Relaxed structures from a DFT study of these cases:
- an O vacancy with added NH near the interface of amorphous SiO2 on amorphous InGaZnO4
- an O vacancy near the interface of amorphous SiO2 on amorphous InGaZnO4

They can include metastable forms and reference structures, such as a clean host or a free molecule. Learned potentials proposed many of the starting structures, and made any amorphous part.

A periodic cell (Ga20HIn20NO149Si35Zn20, charge +3, net moment 1 μB), relaxed in r2SCAN:
246
Lattice="11 0 0 0 11 0 0 0 26.3236" pbc="T T T"
O 6.914 4.543 0.002
Si 9.355 10.088 0.143
O 4.775 10.275 0.11
O 7.662 9.966 0.22
O 6.758 1.884 0.38
O 9.808 0.552 0.51
O 1.587 7.478 0.526
Zn 8.877 2.148 0.575
O 4.678 3.737 0.563
Zn 0.485 5.801 0.619
Ga 6.31 0.157 0.745
O 2.188 2.516 0.758
O 2.118 10.424 0.832
In 5.421 5.791 0.915
O 9.579 6.016 1.055
O 6.648 7.472 1.173
O 10.034 9.03 1.201
In 8.638 7.581 1.904
Ga 0.947 8.735 1.895
Zn 3.033 3.882 1.987
In 1.913 1.005 2.209
O 9.097 3.216 2.173
O 1.098 4.731 2.218
O 6.079 10.815 2.518
O 4.329 5.407 2.679
Zn 4.64 9.395 2.687
O 2.75 8.464 2.839
Ga 10.727 3.608 2.871
O 0.013 7.492 3.106
O 6.046 2.855 3.186
O 0.757 10.256 3.163
O 0.514 2.038 3.4
Zn 7.893 2.467 3.43
O 3.529 10.938 3.358
O 3.191 2.549 3.464
Zn 3.7 6.995 3.736
O 8.179 8.56 3.693
Ga 5.578 4.523 3.792
O 7.036 5.644 3.923
Zn 0.834 5.908 3.882
Zn 7.431 10.302 3.864
In 5.047 1.229 4.013
Ga 2.273 9.828 4.154
O 8.582 0.842 4.26
O 5.162 8.241 4.271
O 10.388 4.518 4.516
In 10.666 0.603 4.67
In 9.986 8.18 4.785
O 2.439 6.152 4.946
Zn 6.856 7.416 4.879
Ga 2.558 2.218 5.169
In 8.428 4.928 5.349
O 6.205 10.921 5.301
O 1.759 0.571 5.443
O 4.791 4.601 5.46
O 7.295 3.16 5.636
O 2.654 9.014 5.728
O 10.566 9.845 5.788
O 4.264 1.9 5.943
O 8.614 6.95 5.859
Zn 5.06 9.332 5.966
O 0.198 7.012 6.118
O 1.875 3.559 6.302
Zn 10.876 3.657 6.329
Ga 3.178 4.979 6.291
In 7.883 1.215 6.359
O 10.106 1.845 6.359
Ga 1.918 7.494 6.454
Ga 5.647 3.503 6.733
O 6.236 7.952 6.939
O 9.436 4.759 7.287
In 2.026 10.482 7.259
O 3.05 6.414 7.438
Ga 9.988 6.618 7.496
Zn 10.026 9.818 7.637
O 4.269 10.157 7.571
O 8.162 10.53 7.553
Ga 4.511 0.98 7.666
O 6.137 1.839 7.661
O 6.543 4.886 7.752
O 3.993 3.914 7.898
Ga 7.52 8.834 7.915
O 1.552 8.659 8.221
O 2.749 1.25 8.277
Zn 5.615 6.608 8.299
O 9.219 8.121 8.3
Zn 10.33 1.681 8.353
Ga 2.385 3.046 8.432
O 0.289 0.018 8.488
O 8.479 2.225 8.519
Ga 7.964 4.028 8.608
O 0.548 3.237 8.76
O 0.368 6.153 8.761
Ga 6.835 1.45 9.445
In 2.274 6.956 9.372
O 4.352 7.635 9.464
Ga 10.781 4.68 9.65
O 6.837 9.062 9.629
O 5.045 0.703 9.727
In 4.764 9.614 9.737
Zn 4.842 4.143 9.789
O 8.947 4.944 9.891
O 6.593 3.254 10.049
Zn 0.908 9.604 9.951
O 3.134 3.071 10.24
O 6.252 6.071 10.447
O 3.441 5.59 10.582
O 2.818 10.102 10.71
In 3.098 1.121 10.848
O 10.294 10.319 10.78
In 8.349 9.564 10.938
O 7.629 0.675 10.954
Ga 7.945 5.911 11.136
O 1.375 8.008 11.087
Ga 4.747 6.779 11.248
O 0.512 4.976 11.331
O 9.714 2.538 11.378
Zn 2.352 4.273 11.534
O 8.955 7.364 11.642
Ga 10.519 0.913 11.733
O 1.229 1.575 11.845
In 7.695 2.652 11.866
O 4.761 8.525 12.009
In 0.155 6.902 12.36
O 7.743 4.697 12.526
Zn 10.472 3.877 12.584
In 2.691 8.939 12.692
O 5.741 2.693 12.853
O 7.557 9.452 12.887
O 3.592 1.178 12.957
O 4.532 5.805 13.058
O 9.903 0.046 13.316
O 2.162 6.87 13.43
O 2.478 4.151 13.468
Ga 5.757 9.134 13.524
Zn 8.534 7.875 13.581
O 5.891 0.124 13.69
Zn 7.894 0.204 13.698
Si 5.012 1.471 13.664
In 6.068 4.559 13.729
O 10.237 5.529 13.662
O 10.42 8.407 13.673
O 1.369 10.221 13.682
In 1.78 1.923 13.861
Si 3.094 5.619 13.905
O 8.177 2.094 14.025
O 10.792 2.686 14.071
Si 10.838 9.915 14.084
O 6.636 7.635 14.379
O 4.087 9.133 14.483
Si 9.441 2.552 14.965
O 4.699 2.11 15.13
Si 9.798 5.457 15.216
O 9.104 4.035 15.54
O 3.499 5.585 15.488
O 8.68 6.644 15.457
O 6.408 5.222 15.569
O 10.396 10.075 15.649
Si 7.032 6.69 15.658
O 1.786 1.756 15.841
O 0.089 5.684 16.142
Si 4.009 9.536 16.066
O 9.652 1.547 16.206
O 5.344 10.432 16.331
O 2.64 10.296 16.42
O 7.887 10.672 16.395
Si 9.484 10.992 16.609
Si 4.77 2.194 16.741
Si 2.281 0.783 16.992
Si 3.641 5.092 17.031
O 4.524 3.728 17.142
O 6.651 7.366 17.064
O 4.171 8.297 17.069
Si 6.528 0.05 17.219
O 6.256 1.681 17.236
O 3.705 1.335 17.576
O 2.146 4.875 17.61
Si 0.645 5.505 17.639
Si 5.264 7.456 17.909
O 4.515 6.029 18.031
O 9.852 10.743 18.149
O 1.262 0.743 18.231
O 0.706 6.992 18.28
O 10.645 4.56 18.494
O 6.546 10.544 18.746
H 6.359 2.928 18.767
Si 10.871 0.648 19.035
O 10.115 2.068 19.218
O 5.744 8.095 19.321
N 5.697 3.461 19.353
Si 10.41 3.558 19.742
Si 1.261 7.37 19.74
O 2.705 8.104 19.659
Si 5.916 9.612 19.918
O 4.398 10.026 20.313
O 3.217 3.942 20.38
O 1.46 5.984 20.544
O 0.256 8.357 20.528
O 0.15 10.995 20.469
O 0.742 3.463 20.645
O 9.189 4.089 20.69
Si 4.745 4.034 20.773
O 5.21 5.548 20.907
Si 3.374 8.921 20.898
Si 1.851 4.525 21.066
Si 0.617 9.726 21.34
O 6.769 9.749 21.269
O 2.205 9.716 21.664
O 5.155 3.033 21.932
O 4.092 7.818 21.872
Si 5.03 6.551 22.19
Si 8.924 3.976 22.289
O 7.67 2.996 22.545
O 6.526 7.005 22.498
O 2.05 4.652 22.652
O 6.128 0.834 22.84
O 10.888 9.794 22.756
Si 6.808 10.357 22.796
O 8.957 8.043 22.884
Si 6.237 2.419 23.006
O 10.273 3.472 23.011
O 8.576 5.413 22.999
O 8.386 10.608 23.103
Si 7.921 6.885 23.269
O 4.413 5.598 23.372
Si 9.487 9.481 23.446
Si 2.953 5.065 23.918
O 6.129 9.394 23.877
O 5.825 2.91 24.489
Si 10.627 3.441 24.599
O 2.357 6.362 24.692
O 0.784 2.344 24.848
O 3.002 3.71 24.817
O 7.649 6.913 24.877
O 9.738 9.451 25.03
O 2.86 9.09 25.087
O 3.045 0.928 25.171
O 10.947 4.923 25.221
O 9.17 3.159 25.303
Si 2.29 2.371 25.462
In 8.754 5.251 25.687
Si 2.772 7.572 25.7
In 6.22 8.452 25.661
Si 3.18 10.468 25.923
Si 5.984 3.209 26.084
O 4.33 7.256 26.158

A periodic cell (Ga20HIn20NO149Si35Zn20, charge +4), relaxed in r2SCAN:
246
Lattice="11 0 0 0 11 0 0 0 26.3236" pbc="T T T"
Si 9.294 10.09 0.126
O 6.701 1.88 0.216
O 7.608 9.956 0.203
O 4.695 10.235 0.211
O 9.708 0.56 0.55
O 4.674 3.739 0.485
O 1.574 7.45 0.508
Zn 8.793 2.175 0.583
Zn 0.469 5.785 0.593
Ga 6.267 0.176 0.692
O 2.193 2.504 0.75
O 2.018 10.388 0.815
In 5.428 5.755 0.857
O 9.547 5.99 1.001
O 6.646 7.436 1.149
O 10.003 9.037 1.174
In 8.63 7.561 1.884
Ga 0.944 8.747 1.852
Zn 3.025 3.877 1.963
In 1.871 1.002 2.188
O 9.037 3.21 2.2
O 1.073 4.726 2.204
O 6.082 10.874 2.485
O 4.321 5.402 2.643
Zn 4.613 9.428 2.559
O 2.743 8.47 2.811
Ga 10.696 3.615 2.86
O 10.995 7.49 3.071
O 6.032 2.88 3.17
O 0.736 10.241 3.173
O 0.452 2.021 3.349
O 3.511 10.947 3.293
Zn 7.867 2.475 3.511
O 3.164 2.553 3.458
Zn 3.703 7.004 3.687
O 8.192 8.586 3.665
Ga 5.562 4.544 3.779
Zn 7.399 10.311 3.836
O 7.022 5.665 3.925
Zn 0.837 5.918 3.866
In 5.02 1.245 3.966
Ga 2.279 9.835 4.129
O 5.174 8.267 4.197
O 8.557 0.829 4.294
O 10.371 4.535 4.497
In 10.668 0.604 4.678
Zn 6.869 7.454 4.833
In 10.012 8.206 4.766
O 2.444 6.188 4.937
Ga 2.569 2.233 5.18
O 6.153 10.909 5.254
O 1.777 0.579 5.421
In 8.423 4.951 5.351
O 4.79 4.619 5.461
O 7.305 3.163 5.616
O 2.72 9.042 5.706
O 8.61 6.984 5.813
O 10.6 9.848 5.81
O 4.287 1.925 5.937
Zn 5.008 9.353 5.909
O 0.229 7.029 6.116
O 1.86 3.59 6.253
Zn 10.873 3.665 6.305
Ga 3.156 4.977 6.264
In 7.928 1.235 6.397
O 10.127 1.853 6.354
Ga 1.96 7.534 6.468
Ga 5.629 3.489 6.723
O 6.214 7.963 6.853
O 9.443 4.785 7.274
In 2.003 10.5 7.258
O 3.203 6.456 7.4
Ga 10.037 6.619 7.504
O 8.133 10.489 7.521
O 4.305 10.147 7.566
Ga 4.522 0.972 7.667
O 6.147 1.832 7.655
Zn 10.008 9.824 7.658
O 6.496 4.876 7.769
O 3.974 3.934 7.92
Ga 7.504 8.782 7.911
Zn 5.306 6.592 7.989
O 1.622 8.625 8.185
O 2.769 1.254 8.257
O 9.219 8.096 8.282
Zn 10.383 1.673 8.361
O 8.503 2.223 8.491
Ga 2.43 3.037 8.528
O 0.309 10.98 8.502
Ga 7.944 4.027 8.625
O 0.429 6.123 8.745
O 0.589 3.229 8.803
Ga 6.855 1.434 9.427
In 2.296 6.976 9.388
O 4.409 7.593 9.479
O 6.86 9.025 9.637
O 5.063 0.683 9.737
Ga 10.795 4.679 9.658
In 4.79 9.59 9.748
Zn 4.925 4.195 9.836
O 8.958 4.95 9.879
Zn 0.939 9.639 10.003
O 6.645 3.213 10.065
O 3.212 3.056 10.309
O 3.386 5.618 10.629
O 6.202 5.854 10.681
O 2.857 10.1 10.742
O 10.299 10.291 10.85
O 7.63 0.638 10.925
In 3.174 1.112 10.976
In 8.359 9.537 10.971
O 1.396 7.99 11.122
Ga 7.961 5.85 11.183
Ga 4.747 6.757 11.29
O 9.711 2.468 11.429
O 0.466 4.946 11.37
Zn 2.323 4.264 11.543
O 8.929 7.337 11.674
Ga 10.559 0.864 11.819
O 1.265 1.555 11.903
In 7.678 2.551 11.92
O 4.782 8.508 12.032
In 0.186 6.886 12.415
Zn 10.34 3.892 12.608
O 7.888 4.6 12.575
In 2.718 8.892 12.724
O 5.758 2.715 12.925
O 7.552 9.476 12.932
O 3.62 1.227 13.099
O 4.537 5.779 13.125
O 9.926 0.024 13.412
O 2.464 4.131 13.48
O 2.182 6.832 13.529
Zn 8.532 7.869 13.601
Ga 5.773 9.135 13.558
In 6.151 4.601 13.724
O 10.246 5.525 13.711
O 10.411 8.377 13.71
O 1.392 10.154 13.683
O 5.907 0.17 13.813
Si 5.043 1.532 13.807
Zn 7.92 0.152 13.9
In 1.788 2.02 13.914
Si 3.112 5.564 13.96
O 8.182 2.063 14.085
O 10.775 2.7 14.079
Si 10.876 9.874 14.13
O 6.665 7.593 14.383
O 4.115 9.116 14.502
Si 9.449 2.532 15.011
O 4.76 2.26 15.27
Si 9.811 5.44 15.269
O 3.549 5.391 15.549
O 8.692 6.619 15.529
O 9.121 4.014 15.594
O 6.415 5.205 15.611
Si 7.045 6.675 15.694
O 10.505 10.027 15.712
O 1.86 1.85 15.894
Si 4.028 9.545 16.08
O 9.704 1.499 16.219
O 0.124 5.662 16.163
O 2.684 10.362 16.394
O 5.402 10.371 16.357
O 7.97 10.579 16.37
Si 9.562 10.943 16.64
Si 4.914 2.131 16.883
Si 2.326 0.829 17.017
Si 3.617 5.119 17.133
O 6.622 7.385 17.069
O 4.129 8.303 17.089
O 6.401 1.589 17.187
Si 6.619 10.968 17.223
O 4.646 3.71 17.535
O 3.766 1.327 17.633
O 2.138 4.845 17.672
Si 0.631 5.502 17.679
Si 5.248 7.497 17.93
O 4.493 6.071 18.062
O 1.285 0.773 18.233
O 9.894 10.726 18.188
O 0.719 6.994 18.291
O 10.614 4.567 18.508
H 6.29 3.992 18.602
O 6.61 10.478 18.748
N 5.393 3.58 18.84
Si 10.9 0.67 19.056
O 10.109 2.072 19.215
O 5.739 8.09 19.343
O 2.7 8.098 19.679
Si 10.379 3.56 19.756
Si 1.247 7.383 19.764
Si 5.924 9.607 19.937
O 3.139 3.962 20.287
O 4.401 10.019 20.317
Si 4.72 4.042 20.439
O 0.208 0.039 20.49
O 0.245 8.396 20.521
O 1.401 5.998 20.575
O 0.7 3.468 20.664
O 9.163 4.112 20.697
O 5.145 5.556 20.795
Si 3.381 8.911 20.918
Si 1.827 4.526 21.052
O 6.769 9.725 21.29
Si 0.628 9.748 21.352
O 5.261 3.058 21.595
O 2.212 9.698 21.696
O 4.099 7.801 21.878
Si 5.016 6.491 22.114
Si 8.911 3.983 22.294
O 6.518 6.949 22.439
O 7.664 3.018 22.57
O 2.04 4.621 22.637
O 6.079 0.867 22.735
O 10.861 9.824 22.749
Si 6.169 2.466 22.82
Si 6.767 10.4 22.787
O 8.921 8.079 22.854
O 10.252 3.451 23.014
O 8.607 5.428 23.042
O 8.345 10.648 23.112
Si 7.901 6.902 23.228
O 4.418 5.556 23.326
Si 9.451 9.517 23.421
Si 2.967 5.029 23.88
O 6.076 9.467 23.895
O 5.697 2.939 24.318
Si 10.631 3.413 24.589
O 2.37 6.316 24.683
O 2.988 3.676 24.792
O 7.627 6.955 24.839
O 0.775 2.311 24.852
O 9.706 9.489 25.012
O 2.836 9.061 25.082
O 3.028 0.891 25.188
O 10.944 4.91 25.194
O 9.192 3.151 25.336
Si 2.287 2.348 25.449
In 8.738 5.267 25.588
In 6.199 8.432 25.628
Si 2.765 7.535 25.679
Si 5.929 3.211 25.907
Si 3.124 10.43 25.933
O 4.325 7.245 26.148
O 6.883 4.532 26.156

A periodic cell (Ga20HIn20NO149Si35Zn20), relaxed in r2SCAN:
246
Lattice="11 0 0 0 11 0 0 0 26.3236" pbc="T T T"
O 6.882 4.56 0.015
Si 9.319 10.104 0.127
O 4.744 10.306 0.095
O 7.627 9.985 0.191
O 9.766 0.568 0.495
O 6.731 1.907 0.453
O 1.548 7.493 0.53
Zn 8.841 2.168 0.635
O 4.649 3.763 0.596
Zn 0.454 5.798 0.595
Ga 6.283 0.169 0.745
O 2.165 2.518 0.739
O 2.089 10.438 0.82
In 5.404 5.815 0.933
O 9.548 6.034 1.014
O 6.637 7.493 1.167
O 10.002 9.045 1.181
In 8.63 7.585 1.908
Ga 0.925 8.74 1.904
Zn 3.011 3.891 1.982
In 1.899 1.018 2.204
O 9.052 3.254 2.211
O 1.073 4.747 2.205
O 6.067 10.791 2.509
O 4.316 5.423 2.691
Zn 4.626 9.386 2.692
O 2.724 8.471 2.834
Ga 10.7 3.631 2.879
O 10.975 7.494 3.095
O 0.74 10.26 3.149
O 6.014 2.855 3.182
O 0.463 2.035 3.346
O 3.519 10.944 3.327
O 3.154 2.551 3.449
Zn 7.87 2.497 3.496
O 8.171 8.552 3.692
Ga 5.567 4.525 3.793
Zn 3.676 7.008 3.751
O 7.03 5.641 3.928
Zn 0.818 5.925 3.904
Zn 7.415 10.294 3.876
In 5.046 1.213 4.012
O 8.567 0.832 4.245
Ga 2.259 9.852 4.154
O 5.148 8.234 4.258
O 10.377 4.548 4.517
In 10.653 0.618 4.664
In 9.974 8.186 4.798
O 2.433 6.148 4.941
Zn 6.841 7.412 4.883
Ga 2.571 2.221 5.174
O 6.176 10.898 5.293
O 1.765 0.57 5.401
In 8.414 4.949 5.39
O 4.783 4.593 5.459
O 7.307 3.158 5.59
O 2.663 9.017 5.708
O 10.579 9.851 5.777
O 4.274 1.899 5.923
O 8.611 6.968 5.877
Zn 5.04 9.32 5.965
O 0.207 7.011 6.112
O 10.12 1.873 6.314
O 1.883 3.567 6.283
Zn 10.886 3.665 6.332
Ga 3.172 4.989 6.287
In 7.934 1.237 6.364
Ga 1.911 7.532 6.514
Ga 5.65 3.508 6.738
O 6.222 7.936 6.933
O 9.461 4.773 7.301
In 2.013 10.494 7.252
O 3.033 6.394 7.447
Ga 10.012 6.631 7.509
O 8.175 10.506 7.492
O 6.155 1.831 7.622
O 4.262 10.145 7.571
Ga 4.53 0.965 7.662
O 6.608 4.911 7.664
Zn 10.049 9.835 7.652
O 4.022 3.91 7.906
Ga 7.527 8.822 7.874
O 2.771 1.264 8.216
O 1.59 8.623 8.179
Zn 10.383 1.667 8.337
O 9.226 8.128 8.303
Ga 2.414 3.038 8.449
Zn 5.666 6.599 8.354
O 0.338 0.004 8.46
O 8.51 2.212 8.465
Ga 7.979 4.021 8.596
O 0.578 3.253 8.748
O 0.366 6.159 8.784
Ga 6.854 1.445 9.418
In 2.292 6.957 9.399
O 4.364 7.617 9.485
O 6.847 9.063 9.587
O 5.065 0.697 9.691
Ga 10.784 4.672 9.659
In 4.771 9.598 9.728
Zn 4.86 4.104 9.836
O 6.642 3.285 9.923
O 8.949 4.892 9.933
Zn 0.948 9.641 9.966
O 3.152 3.036 10.247
O 6.275 6.077 10.425
O 3.477 5.557 10.579
O 2.859 10.111 10.728
O 10.325 10.311 10.824
O 7.7 0.678 10.882
In 8.391 9.572 10.862
In 3.167 1.119 10.951
O 1.392 8 11.085
Ga 7.927 5.844 11.21
O 0.545 4.966 11.323
Ga 4.775 6.719 11.312
O 9.782 2.525 11.397
Zn 2.375 4.26 11.529
O 8.975 7.292 11.646
Ga 10.578 0.891 11.773
In 7.748 2.691 11.786
O 1.28 1.586 11.931
O 4.757 8.484 12.032
O 5.718 2.509 12.342
In 0.147 6.896 12.342
Zn 10.59 3.826 12.609
O 7.612 4.658 12.591
In 2.697 8.924 12.706
O 7.57 9.435 12.777
O 3.615 1.11 13.041
O 4.565 5.708 13.076
O 9.929 0.054 13.362
O 2.185 6.86 13.381
Zn 7.911 0.218 13.523
Si 5.123 1.525 13.523
O 2.45 4.157 13.46
Zn 8.512 7.881 13.544
Ga 5.76 9.182 13.503
O 5.937 0.113 13.623
O 10.249 5.487 13.643
O 10.406 8.391 13.675
O 1.372 10.166 13.729
In 5.954 4.212 13.89
Si 3.11 5.616 13.893
In 1.894 2.002 13.954
O 8.206 2.092 13.958
O 10.848 2.661 14.136
Si 10.835 9.891 14.106
O 6.638 7.757 14.403
O 4.083 9.203 14.498
O 5.144 2.501 14.787
Si 9.441 2.53 14.938
Si 9.748 5.439 15.18
O 8.641 6.635 15.383
O 9.068 4.01 15.507
O 6.341 5.292 15.538
O 3.403 5.657 15.482
Si 6.991 6.722 15.619
O 10.377 10.039 15.672
O 2.074 1.977 15.932
O 0.002 5.684 16.149
Si 4.04 9.675 16.06
O 9.627 1.535 16.199
O 5.348 10.635 16.253
O 2.711 10.475 16.474
O 7.9 10.67 16.514
Si 9.504 10.984 16.637
O 4.286 3.696 17.03
Si 3.564 5.12 17.01
O 6.663 7.397 17.049
Si 2.463 0.972 17.096
O 4.253 8.471 17.099
Si 6.509 0.069 17.236
O 6.375 1.77 17.369
O 2.068 4.99 17.637
Si 0.548 5.529 17.651
O 3.826 1.339 17.914
O 4.459 6.101 17.947
Si 5.27 7.485 17.882
H 7.017 2.172 17.987
Si 4.841 2.589 18.058
O 1.285 0.946 18.204
O 9.947 10.769 18.164
O 0.518 7.015 18.303
O 10.581 4.547 18.507
O 6.424 10.534 18.742
Si 10.938 0.722 19.036
O 10.081 2.078 19.277
O 5.735 8.075 19.328
N 5.519 3.051 19.445
O 2.57 8.085 19.633
Si 1.113 7.377 19.75
Si 10.365 3.581 19.787
Si 5.829 9.593 19.927
O 4.302 9.949 20.327
O 0.29 0.043 20.446
O 3.165 4.082 20.424
O 0.134 8.411 20.52
O 1.28 6.02 20.594
O 0.694 3.499 20.69
Si 4.775 3.859 20.651
O 9.135 4.112 20.719
O 5.287 5.404 20.916
Si 3.302 8.813 20.891
Si 1.811 4.58 21.095
Si 0.59 9.742 21.338
O 6.691 9.781 21.269
O 2.155 9.581 21.733
O 4.04 7.677 21.787
O 4.91 3.112 22.115
Si 5.02 6.425 22.117
Si 8.812 3.975 22.299
O 6.472 7.019 22.485
O 7.524 3.054 22.561
O 1.952 4.723 22.696
O 10.796 9.876 22.716
O 6.039 0.865 22.843
Si 6.715 10.399 22.792
O 8.903 8.065 22.877
Si 6.072 2.466 23.005
O 10.149 3.43 23.029
O 8.537 5.429 23.037
O 8.298 10.629 23.11
Si 7.859 6.904 23.253
O 4.392 5.61 23.402
Si 9.415 9.515 23.425
Si 2.939 5.066 23.911
O 6.049 9.422 23.873
O 5.785 2.863 24.56
Si 10.569 3.439 24.597
O 2.348 6.341 24.748
O 0.743 2.355 24.836
O 2.977 3.704 24.81
O 7.597 6.945 24.867
O 9.704 9.479 25.006
O 2.993 0.926 25.143
O 2.833 9.089 25.089
O 10.901 4.932 25.191
Si 2.253 2.377 25.442
O 9.139 3.167 25.356
In 8.709 5.269 25.649
In 6.181 8.467 25.648
Si 2.748 7.576 25.718
Si 3.148 10.478 25.911
Si 5.953 3.216 26.12
O 4.303 7.29 26.201

A periodic cell (Ga20HIn20NO149Si35Zn20), relaxed in r2SCAN:
246
Lattice="11 0 0 0 11 0 0 0 26.3236" pbc="T T T"
O 6.901 4.55 0.012
O 4.786 10.303 0.03
Si 9.337 10.085 0.108
O 7.645 9.972 0.173
O 9.787 0.555 0.445
O 6.754 1.894 0.445
O 1.557 7.489 0.51
Zn 8.867 2.154 0.625
O 4.666 3.749 0.582
Zn 0.462 5.792 0.593
Ga 6.304 0.154 0.737
O 2.186 2.522 0.731
O 2.142 10.452 0.807
In 5.41 5.806 0.922
O 9.556 6.038 0.989
O 6.649 7.48 1.141
O 10.014 9.038 1.176
In 8.636 7.578 1.901
Ga 0.93 8.715 1.91
Zn 3.01 3.89 1.989
In 1.917 1.012 2.197
O 9.056 3.244 2.196
O 1.072 4.741 2.2
O 6.068 10.77 2.494
O 4.318 5.41 2.677
Zn 4.633 9.372 2.715
O 2.727 8.457 2.832
Ga 10.703 3.618 2.873
O 10.972 7.475 3.089
O 0.751 10.249 3.13
O 6.012 2.842 3.167
O 0.459 2.016 3.32
O 3.527 10.931 3.332
O 3.15 2.54 3.446
Zn 7.871 2.491 3.486
O 8.171 8.544 3.679
Ga 5.569 4.512 3.786
Zn 3.676 6.992 3.751
O 7.031 5.628 3.914
Zn 0.81 5.909 3.918
Zn 7.419 10.286 3.872
In 5.051 1.204 4.013
O 8.568 0.826 4.233
Ga 2.258 9.847 4.154
O 5.15 8.213 4.265
O 10.376 4.528 4.511
In 10.654 0.61 4.655
In 9.97 8.176 4.792
O 2.434 6.131 4.935
Zn 6.845 7.399 4.884
Ga 2.572 2.21 5.176
O 6.176 10.883 5.283
O 1.764 0.559 5.392
O 4.782 4.58 5.449
In 8.412 4.936 5.386
O 7.304 3.145 5.574
O 2.663 9.006 5.704
O 10.587 9.84 5.762
O 4.273 1.888 5.918
O 8.607 6.955 5.858
Zn 5.046 9.308 5.974
O 0.207 6.995 6.098
O 10.124 1.858 6.309
O 1.882 3.558 6.278
Zn 10.884 3.652 6.34
Ga 3.174 4.979 6.287
In 7.94 1.233 6.362
Ga 1.908 7.523 6.513
Ga 5.649 3.501 6.734
O 6.229 7.933 6.943
O 9.463 4.767 7.291
In 2.01 10.483 7.252
O 3.035 6.388 7.442
Ga 10.018 6.618 7.504
O 8.181 10.495 7.474
O 6.151 1.823 7.61
Zn 10.052 9.821 7.639
O 4.257 10.138 7.57
Ga 4.522 0.959 7.666
O 6.611 4.905 7.651
O 4.021 3.902 7.899
Ga 7.532 8.819 7.89
O 2.758 1.261 8.2
O 1.58 8.612 8.17
Zn 10.376 1.654 8.343
O 9.232 8.115 8.285
O 8.506 2.215 8.45
Ga 2.408 3.034 8.443
Zn 5.674 6.594 8.36
O 0.332 10.99 8.46
Ga 7.975 4.021 8.599
O 0.57 3.246 8.742
O 0.376 6.146 8.773
Ga 6.839 1.456 9.405
In 2.295 6.957 9.397
O 4.364 7.617 9.482
O 6.854 9.07 9.601
O 5.048 0.702 9.68
Ga 10.784 4.668 9.658
In 4.773 9.598 9.739
Zn 4.854 4.099 9.84
O 6.638 3.288 9.92
O 8.951 4.9 9.923
Zn 0.933 9.639 9.975
O 3.141 3.034 10.24
O 6.278 6.077 10.42
O 3.48 5.553 10.576
O 2.85 10.108 10.72
O 7.684 0.684 10.849
O 10.319 10.32 10.845
In 8.371 9.615 10.903
In 3.145 1.117 10.95
O 1.389 7.995 11.081
Ga 7.927 5.835 11.213
O 0.538 4.966 11.322
Ga 4.78 6.721 11.311
O 9.773 2.517 11.406
Zn 2.368 4.26 11.525
O 8.964 7.291 11.657
Ga 10.576 0.893 11.808
In 7.742 2.65 11.806
O 1.275 1.597 11.943
O 4.77 8.494 12.021
O 5.713 2.498 12.339
In 0.143 6.9 12.344
Zn 10.571 3.833 12.608
O 7.615 4.635 12.582
In 2.701 8.923 12.706
O 7.581 9.467 12.828
O 3.603 1.093 13.031
O 4.572 5.712 13.069
O 9.925 0.054 13.393
O 2.191 6.857 13.384
Si 5.103 1.525 13.519
O 2.456 4.16 13.454
Zn 8.512 7.883 13.547
Ga 5.758 9.186 13.513
O 5.928 0.124 13.65
O 10.243 5.497 13.646
Zn 7.909 0.2 13.717
O 10.408 8.389 13.682
O 1.373 10.164 13.722
In 5.956 4.209 13.885
Si 3.119 5.615 13.89
In 1.903 2.019 13.969
O 8.212 2.099 13.998
O 10.855 2.678 14.133
Si 10.842 9.887 14.119
O 6.633 7.731 14.378
O 4.073 9.187 14.483
O 5.075 2.526 14.763
Si 9.461 2.545 14.962
Si 9.756 5.453 15.188
O 8.645 6.645 15.4
O 9.091 4.024 15.53
O 6.358 5.279 15.533
O 3.429 5.632 15.479
Si 6.99 6.718 15.61
O 10.402 10.032 15.689
O 2.092 2.002 15.95
O 0.024 5.7 16.143
Si 4.044 9.654 16.053
O 9.706 1.544 16.204
O 5.396 10.518 16.251
O 7.913 10.716 16.424
O 2.744 10.502 16.465
Si 9.512 10.996 16.627
Si 3.595 5.096 17.007
O 6.634 7.402 17.027
Si 2.479 0.986 17.109
O 4.375 3.71 17.062
O 4.183 8.42 17.075
Si 6.526 0.142 17.193
O 6.333 1.744 17.294
O 2.092 4.937 17.616
Si 0.587 5.521 17.634
Si 4.997 2.491 17.897
Si 5.243 7.489 17.863
O 3.813 1.382 17.959
O 4.457 6.088 17.967
O 1.285 0.91 18.202
O 9.921 10.762 18.163
O 0.602 7.009 18.285
O 10.602 4.563 18.505
O 6.488 10.537 18.7
Si 10.932 0.698 19.026
O 10.104 2.07 19.277
O 5.722 8.089 19.303
N 5.534 3.035 19.429
H 6.504 2.807 19.602
O 2.642 8.131 19.611
Si 1.212 7.375 19.721
Si 10.373 3.577 19.764
Si 5.882 9.614 19.877
O 4.367 9.996 20.327
O 0.268 0.005 20.436
O 3.163 3.903 20.354
O 1.451 6.001 20.527
O 0.214 8.358 20.532
O 0.682 3.518 20.696
Si 4.742 3.839 20.679
O 9.13 4.092 20.7
O 5.186 5.394 20.891
Si 3.359 8.862 20.876
Si 1.858 4.538 21.048
O 6.75 9.776 21.226
Si 0.626 9.719 21.329
O 2.2 9.622 21.709
O 4.075 7.714 21.787
O 4.967 3.073 22.097
Si 5.025 6.442 22.101
Si 8.845 3.958 22.289
O 6.519 6.963 22.391
O 7.554 3.027 22.53
O 2.05 4.699 22.64
O 10.842 9.825 22.716
O 6.084 0.834 22.842
Si 6.765 10.364 22.758
O 8.928 8.036 22.857
Si 6.121 2.431 23.017
O 10.179 3.415 23.017
O 8.561 5.404 23.03
O 8.344 10.604 23.089
Si 7.873 6.882 23.223
O 4.434 5.625 23.401
Si 9.451 9.48 23.412
O 6.102 9.362 23.817
Si 2.972 5.076 23.897
O 5.82 2.855 24.553
Si 10.591 3.434 24.591
O 2.357 6.358 24.701
O 0.771 2.358 24.826
O 2.998 3.72 24.801
O 7.579 6.919 24.829
O 9.72 9.436 24.996
O 3.026 0.94 25.124
O 2.847 9.095 25.071
O 10.92 4.93 25.176
O 9.158 3.16 25.342
Si 2.281 2.385 25.436
In 8.718 5.264 25.632
In 6.188 8.462 25.629
Si 2.756 7.58 25.696
Si 3.18 10.486 25.887
Si 5.978 3.206 26.122
O 4.308 7.28 26.18
